Relaxed structures from a DFT study of an O vacancy in a stack of monoclinic HfO2(010) between Mo(110) electrodes with 5.6 more O per nm²

They can include metastable forms and reference structures, such as a clean host or a free molecule. Learned potentials proposed many of the starting structures, and made any amorphous part.

A periodic cell (Hf56Mo75O123), relaxed in HSE06:
254
Lattice="10.59 0 0 -1.6816 10.0883 0 -0.1836 -0.7258 30.254" pbc="T T T"
Mo 7.864 5.652 0.033
Mo 7.591 0.497 0.118
Mo 4.971 2.494 0.08
Mo 7.637 3.087 0.108
Mo -0.058 6.475 0.102
Mo 8.109 8.327 0.083
Mo 0.183 9.129 0.145
Mo -0.183 3.832 0.151
Mo 3.756 3.439 2.145
Mo 4.004 6.118 2.134
Mo 4.224 8.79 2.123
Mo 0.779 0.045 2.167
Mo 3.483 0.72 2.18
Mo 6.179 1.387 2.153
Mo 1.021 2.713 2.193
Mo 9.14 4.775 2.246
Mo 1.302 5.452 2.233
Mo 6.663 6.781 2.231
Mo -1.172 7.413 2.229
Mo 1.53 8.098 2.219
Mo 6.994 9.493 2.152
Mo 8.965 2.089 2.25
Mo 6.461 4.1 2.254
Mo 7.417 0.409 4.392
Mo 10.107 1.071 4.397
Mo 2.257 1.753 4.389
Mo 4.956 2.418 4.372
Mo 7.668 3.105 4.381
Mo -0.194 3.763 4.432
Mo 2.52 4.463 4.386
Mo 5.196 5.1 4.405
Mo 7.935 5.776 4.431
Mo 0.052 6.442 4.432
Mo 2.784 7.147 4.405
Mo 5.487 7.794 4.387
Mo 8.204 8.476 4.432
Mo 0.308 9.132 4.419
Mo 3.034 9.81 4.359
Mo 6.217 1.387 6.504
Mo 1.073 2.761 6.534
Mo 3.516 0.749 6.585
Mo 8.922 2.07 6.607
Mo 3.743 3.438 6.641
Mo 6.419 4.09 6.564
Mo 9.181 4.776 6.619
Mo 1.291 5.454 6.648
Mo 6.68 6.775 6.605
Mo 1.533 8.138 6.615
Mo 4.253 8.823 6.614
Mo 6.966 9.445 6.619
Mo 0.779 0.039 6.651
Mo 3.983 6.128 6.652
Mo -1.187 7.426 6.669
Mo 3.074 9.841 8.614
Mo 10.184 1.304 8.654
Mo 5.049 2.371 8.709
Mo 7.584 2.934 8.707
Mo 7.878 5.627 8.716
Mo 0.272 9.2 8.698
Mo 7.436 0.413 8.816
Mo 2.257 1.742 8.763
Mo -0.208 3.907 8.828
Mo 2.446 4.308 8.788
Mo 5.289 5.108 8.826
Mo 5.476 7.76 8.834
Mo 0.089 6.557 8.924
Mo 2.705 7.231 8.867
Mo 7.999 8.426 8.883
O 9.324 0.071 9.943
O 3.561 5.464 10.03
O 9.434 5.427 10.169
O -0.893 8.138 10.155
O -0.251 2.525 10.508
O 2.376 2.918 10.518
O 4.072 7.916 10.494
O 2.138 0.259 10.588
O 6.547 5.264 10.555
O 1.378 7.103 10.62
O 6.808 7.86 10.561
O 4.99 2.77 10.672
O 7.734 2.93 10.726
O 7.032 0.356 10.896
Hf 8.798 1.409 11.498
Hf 3.623 1.488 11.475
Hf 8.036 6.405 11.503
Hf 2.928 6.448 11.717
Hf 0.946 3.442 11.938
Hf 0.298 8.683 11.863
Hf 6.309 3.618 11.997
Hf 5.474 8.748 11.955
O 2.052 9.727 12.471
O 2.6 4.69 12.611
O 8.854 -0.289 12.689
O 7.94 4.788 12.728
O -1.183 7.372 12.837
O 2.23 2.21 13.03
O -0.465 2.259 13.031
O 4.897 2.305 13.102
O 6.758 7.309 13.097
O 1.488 7.369 13.146
O 4.118 7.402 13.07
O 0.056 4.761 13.281
O 5.271 4.84 13.326
O 1.016 -0.321 13.362
O 6.282 -0.282 13.528
Hf 3.666 3.708 14.109
Hf 8.955 3.7 14.095
Hf 8.172 8.707 14.05
Hf 2.865 8.792 14.144
Hf 0.158 6.437 14.512
Hf 0.966 1.363 14.563
Hf 6.269 1.46 14.566
Hf 5.46 6.478 14.563
O 9.863 0.329 15.221
O 4.498 0.418 15.214
O 3.708 5.425 15.222
O 9.029 5.419 15.214
O 7.709 2.786 15.549
O 2.397 2.794 15.565
O -1.041 7.834 15.615
O 1.592 7.863 15.631
O 6.892 7.859 15.597
O -0.236 2.791 15.665
O 5.041 2.848 15.702
O 4.234 7.856 15.688
O 1.077 5.4 15.992
O 6.378 5.402 16.019
O 1.891 0.368 16.061
O 7.18 0.393 16.09
Hf 3.622 1.444 16.732
Hf 8.933 1.409 16.698
Hf 2.799 6.474 16.713
Hf 8.103 6.472 16.693
Hf 1.043 3.68 17.131
Hf 0.222 8.71 17.135
Hf 5.519 8.736 17.149
Hf 6.345 3.689 17.156
O 3.634 -0.31 17.817
O 8.94 -0.313 17.813
O 2.781 4.726 17.803
O 8.088 4.731 17.797
O -0.378 2.295 18.188
O 4.915 2.297 18.21
O -1.21 7.349 18.166
O 4.077 7.345 18.202
O 2.261 2.305 18.263
O 7.566 2.303 18.257
O 1.433 7.336 18.277
O 6.732 7.339 18.267
O 0.14 4.735 18.628
O 5.432 4.738 18.641
O 0.998 -0.323 18.656
O 6.288 -0.324 18.669
Hf 3.697 3.698 19.313
Hf 8.997 3.687 19.296
Hf 2.86 8.731 19.311
Hf 8.164 8.727 19.305
Hf 0.988 1.411 19.743
Hf 6.29 1.42 19.747
Hf 5.442 6.478 19.744
Hf 0.154 6.457 19.75
O 4.555 0.371 20.425
O 9.849 0.372 20.412
O 3.707 5.426 20.412
O 9.001 5.427 20.395
O 2.425 2.799 20.792
O 7.718 2.809 20.773
O 1.583 7.857 20.796
O 6.874 7.864 20.785
O -0.225 2.808 20.863
O 5.068 2.809 20.867
O -1.062 7.847 20.87
O 4.228 7.847 20.895
O 1.069 5.413 21.241
O 6.359 5.426 21.232
O 1.906 0.375 21.258
O 7.204 0.378 21.253
Hf 3.64 1.417 21.911
Hf 8.938 1.433 21.907
Hf 2.795 6.475 21.926
Hf 8.088 6.479 21.9
Hf 1.064 3.663 22.342
Hf 6.353 3.691 22.326
Hf 0.226 8.723 22.35
Hf 5.505 8.733 22.356
O 8.93 -0.296 23.032
O 2.794 4.73 23.008
O 8.09 4.741 22.982
O 3.632 -0.302 23.054
O -0.358 2.285 23.391
O 4.921 2.293 23.383
O 7.572 2.304 23.427
O 1.43 7.34 23.447
O 6.72 7.344 23.447
O -1.215 7.36 23.397
O 4.065 7.355 23.441
O 2.28 2.293 23.488
O 6.256 -0.303 23.839
O 0.155 4.731 23.82
O 5.436 4.731 23.829
O 1.025 -0.31 23.874
Hf 3.7 3.679 24.493
Hf 9.003 3.699 24.472
Hf 2.869 8.768 24.549
Hf 8.184 8.759 24.489
Hf 6.271 1.447 24.927
Hf 0.165 6.436 24.93
Hf 5.454 6.45 24.947
Hf 1.034 1.395 25.015
O 3.739 5.361 25.648
O 9.017 5.426 25.596
O 9.959 0.321 25.71
O 4.616 0.363 25.757
O 7.684 2.865 25.906
O 1.605 7.795 25.945
O 6.932 7.871 25.932
O -0.265 2.808 26.022
O 5.078 2.821 26.033
O 2.388 2.86 26.009
O -1.014 7.845 26.124
O 4.26 7.767 26.204
O 7.298 0.341 26.29
O 6.409 5.475 26.426
O 2.097 0.354 26.503
O 1.037 5.406 26.462
Hf 8.878 1.515 27.067
Hf 2.791 6.356 27.146
Hf 8.149 6.504 27.145
Hf 3.68 1.673 27.179
Hf 5.681 8.761 27.403
Hf 6.415 3.744 27.543
Hf 0.313 8.645 27.47
Hf 0.865 3.621 27.628
O 7.41 2.212 28.349
O 8.057 4.848 28.262
O 8.69 -0.091 28.419
O -0.45 2.198 28.539
O 2.168 2.353 28.543
O 4.73 3.05 28.534
O 6.801 7.391 28.51
O 2.005 7.789 28.475
O 2.161 4.936 28.562
O -0.883 7.221 28.707
O 3.918 0.489 28.898
O 4.223 6.053 28.881
O 1.124 -0.272 28.964
O 4.511 8.788 29.079
Mo 9.928 0.4 30.08
Mo 2.149 1.014 30.216
Mo 2.167 3.663 30.25
Mo 5.017 4.478 30.198
Mo 2.481 6.353 30.176
Mo 5.407 7.07 30.199
Mo 2.667 8.995 30.215
